Relaxed structures: Pnma BaI2(001) on Pnma YCrO3(110)

1 cell of BaI2(001) on 1 of YCrO3(110), with [010] along [001]; the film is strained by +5.0% and −1.1% in the plane and −1.3% along its normal. The learned potential PET-MAD placed the film on the substrate, for up to three pairs of terminations. DFT then relaxed up to 6 Å on each side of the interface, with the rest of the substrate held and the rest of the film rigid, and the same atoms of each slab alone.

The interface (8 Ba, 18 Cr, 16 I, 54 O and 18 Y atoms), relaxed in r2SCAN+rVV10:
114
Lattice="5.2268 0 0 0 9.3357 0 0 0 53.76" pbc="T T F"
O 2.012 0.213 6.585
Y 2.701 2.311 6.553
O 4.929 2.244 6.668
O 3.347 4.389 7.027
Cr 5.004 3.826 7.741
Cr 2.569 8.397 7.84
O 1.651 2.712 8.389
Y 0.214 0.904 8.478
O 0.524 5.33 8.526
O 3.489 7.09 8.747
O 3.304 0.484 8.949
O 0.995 8.165 8.86
Y 2.624 5.008 9.031
O 4.256 3.02 9.325
Cr 5.185 6.779 9.733
Cr 2.661 2.093 9.98
O 1.068 1.116 10.554
Y 2.512 8.466 10.749
O 2.072 3.731 10.876
O 4.188 5.478 10.945
O 1.552 6.435 10.995
O 4.674 8.172 11.149
Y 5.143 3.454 11.33
O 3.653 1.46 11.521
Cr 0 0.481 12.114
Cr 2.613 5.148 12.114
O 1.606 8.839 12.756
Y 0.095 6.888 12.923
O 0.557 2.113 13.069
O 3.621 3.832 13.216
O 1.008 4.828 13.239
O 3.171 6.548 13.386
Y 2.709 1.773 13.532
O 4.219 9.158 13.699
Cr 0 3.512 14.341
Cr 2.613 8.18 14.341
O 1.008 7.203 14.983
Y 2.518 5.252 15.151
O 2.056 0.477 15.297
O 4.219 2.196 15.443
O 1.606 3.192 15.466
O 4.67 4.912 15.613
Y 5.132 0.137 15.759
O 3.621 7.522 15.926
Cr 2.613 1.876 16.568
Cr 0 6.544 16.568
O 1.606 5.567 17.21
Y 0.095 3.616 17.378
O 0.557 8.176 17.524
O 3.621 0.56 17.671
O 1.008 1.556 17.693
O 3.171 3.276 17.84
Y 2.709 7.837 17.986
O 4.219 5.886 18.154
Cr 0 0.24 18.795
Cr 2.613 4.908 18.795
O 1.008 3.931 19.437
Y 2.518 1.98 19.605
O 2.056 6.54 19.751
O 4.219 8.26 19.898
O 1.606 9.256 19.92
O 4.67 1.64 20.067
Y 5.132 6.201 20.213
O 3.621 4.25 20.381
Cr 5.218 3.277 21.018
Cr 2.614 7.937 21.029
O 1.58 2.291 21.66
Y 0.082 0.312 21.803
O 0.532 4.903 21.982
O 3.668 6.654 22.131
O 1.027 7.616 22.159
O 3.144 0.021 22.275
Y 2.693 4.621 22.404
O 4.173 2.606 22.559
Cr 2.6 1.644 23.203
Cr 0.05 6.316 23.335
O 0.972 0.746 23.853
Y 2.604 8.013 24.07
O 2.023 3.297 24.211
O 4.223 4.918 24.301
O 1.75 5.944 24.252
O 4.747 7.746 24.546
Y 5.058 2.839 24.602
O 3.677 0.957 24.767
Cr 2.697 4.672 25.346
Cr 0.162 9.317 25.393
O 1.804 8.668 26.021
O 3.534 3.3 26.399
O 0.578 1.756 26.458
Y 2.62 1.232 26.653
I 2.175 5.905 27.852
Ba 4.951 3.616 28.354
I 4.624 8.799 28.538
I 2.278 2.152 30.111
Ba 2.048 7.994 30.724
I 4.811 5.41 31.408
I 4.878 0.805 32.989
Ba 2.269 3.376 33.468
I 2.266 7.035 34.015
I 4.882 4.451 35.467
Ba 4.88 8.114 36.009
I 2.268 1.347 36.491
I 2.272 6.017 38.267
Ba 4.881 3.449 38.749
I 4.884 9.123 39.289
I 2.268 2.37 40.742
Ba 2.271 8.046 41.288
I 4.881 5.477 41.766
I 4.875 0.777 43.493
Ba 2.257 3.313 44.2
I 2.253 6.85 44.499
I 4.873 4.395 46.316
Ba 4.867 8.095 46.254
I 2.254 0.856 47.1

The strained slab of Pnma BaI2(001) alone (8 Ba and 16 I atoms), relaxed in r2SCAN+rVV10:
24
Lattice="5.2268 0 0 0 9.3357 0 0 0 33.6" pbc="T T F"
I 2.279 5.703 7.085
Ba 4.894 3.606 7.924
I 4.9 9.237 7.853
I 2.28 2.357 9.675
Ba 2.29 8.157 9.968
I 4.899 5.621 10.694
I 4.892 0.989 12.404
Ba 2.283 3.559 12.882
I 2.28 7.218 13.429
I 4.896 4.635 14.881
Ba 4.894 8.297 15.423
I 2.283 1.531 15.905
I 2.287 6.2 17.681
Ba 4.896 3.633 18.164
I 4.898 9.306 18.704
I 2.282 2.553 20.157
Ba 2.285 8.23 20.702
I 4.895 5.66 21.18
I 4.889 0.961 22.907
Ba 2.271 3.497 23.614
I 2.267 7.033 23.914
I 4.887 4.578 25.73
Ba 4.881 8.279 25.669
I 2.268 1.04 26.515

The interface (8 Ba, 18 Cr, 16 I, 54 O and 18 Y atoms), relaxed in r2SCAN+rVV10:
114
Lattice="5.2268 0 0 0 9.3357 0 0 0 56" pbc="T T F"
O 2.078 7.225 7.416
O 4.452 8.883 7.82
Y 0.064 6.874 7.884
O 4.149 4.808 7.951
Cr 2.823 8.339 8.623
Cr 0.113 3.844 8.889
O 1.427 2.614 9.089
Y 0.035 0.773 9.456
O 0.78 5.459 9.639
O 3.722 7.095 9.84
O 1.074 8.145 9.834
O 3.078 0.525 9.876
Y 2.896 5.063 9.919
O 4.172 3.048 10.2
Cr 2.528 2.13 10.814
Cr 0.091 6.798 10.922
O 0.974 1.17 11.522
O 2.039 3.777 11.732
Y 2.527 8.548 11.688
O 4.239 5.434 11.954
O 1.613 6.509 12.087
O 4.68 8.199 12.158
Y 5.113 3.379 12.297
O 3.603 1.457 12.451
Cr 0 0.481 13.102
Cr 2.613 5.148 13.102
O 1.606 8.839 13.743
Y 0.095 6.888 13.911
O 0.557 2.113 14.057
O 3.621 3.832 14.204
O 1.008 4.828 14.226
O 3.171 6.548 14.373
Y 2.709 1.773 14.519
O 4.219 9.158 14.687
Cr 0 3.512 15.329
Cr 2.613 8.18 15.329
O 1.008 7.203 15.971
Y 2.518 5.252 16.138
O 2.056 0.477 16.284
O 4.219 2.196 16.431
O 1.606 3.192 16.453
O 4.67 4.912 16.6
Y 5.132 0.137 16.746
O 3.621 7.522 16.914
Cr 2.613 1.876 17.556
Cr 0 6.544 17.556
O 1.606 5.567 18.198
Y 0.095 3.616 18.365
O 0.557 8.176 18.511
O 3.621 0.56 18.658
O 1.008 1.556 18.681
O 3.171 3.276 18.828
Y 2.709 7.837 18.974
O 4.219 5.886 19.141
Cr 0 0.24 19.783
Cr 2.613 4.908 19.783
O 1.008 3.931 20.425
Y 2.518 1.98 20.593
O 2.056 6.54 20.739
O 4.219 8.26 20.885
O 1.606 9.256 20.908
O 4.67 1.64 21.055
Y 5.132 6.201 21.201
O 3.621 4.25 21.368
Cr 0.006 3.275 22.005
Cr 2.613 7.94 22.024
O 1.609 2.297 22.649
Y 0.087 0.372 22.819
O 0.555 4.915 22.952
O 3.626 6.605 23.087
O 0.988 7.647 23.18
O 3.164 9.326 23.29
Y 2.705 4.551 23.403
O 4.254 2.613 23.596
Cr 5.196 6.282 24.223
Cr 2.67 1.635 24.254
O 0.992 0.694 24.95
Y 2.413 8.083 25.109
O 2.08 3.253 25.156
O 4.248 4.931 25.313
O 1.612 5.936 25.292
O 4.5 7.605 25.587
Y 5.192 2.884 25.69
O 3.698 1.019 25.75
Cr 5.176 9.224 26.347
Cr 2.585 4.688 26.407
O 1.286 8.123 27.016
Y 0.106 6.161 27.238
O 0.991 4.184 27.369
O 3.486 5.147 27.91
I 4.848 1.238 28.798
Ba 2.171 3.616 29.613
I 1.787 7.205 30.085
I 4.702 4.513 31.708
Ba 4.452 8.026 32.249
I 2.008 1.308 32.612
I 2.067 6.03 34.469
Ba 4.684 3.459 34.947
I 4.681 9.136 35.495
I 2.071 2.384 36.946
Ba 2.068 8.057 37.488
I 4.684 5.488 37.971
I 4.688 0.818 39.746
Ba 2.07 3.386 40.229
I 2.073 7.048 40.769
I 4.683 4.465 42.222
Ba 4.686 8.124 42.767
I 2.07 1.358 43.245
I 2.063 6.058 44.972
Ba 4.673 3.522 45.679
I 4.668 9.321 45.979
Ba 2.055 8.075 47.734
I 2.062 2.44 47.795
I 4.669 5.979 48.58
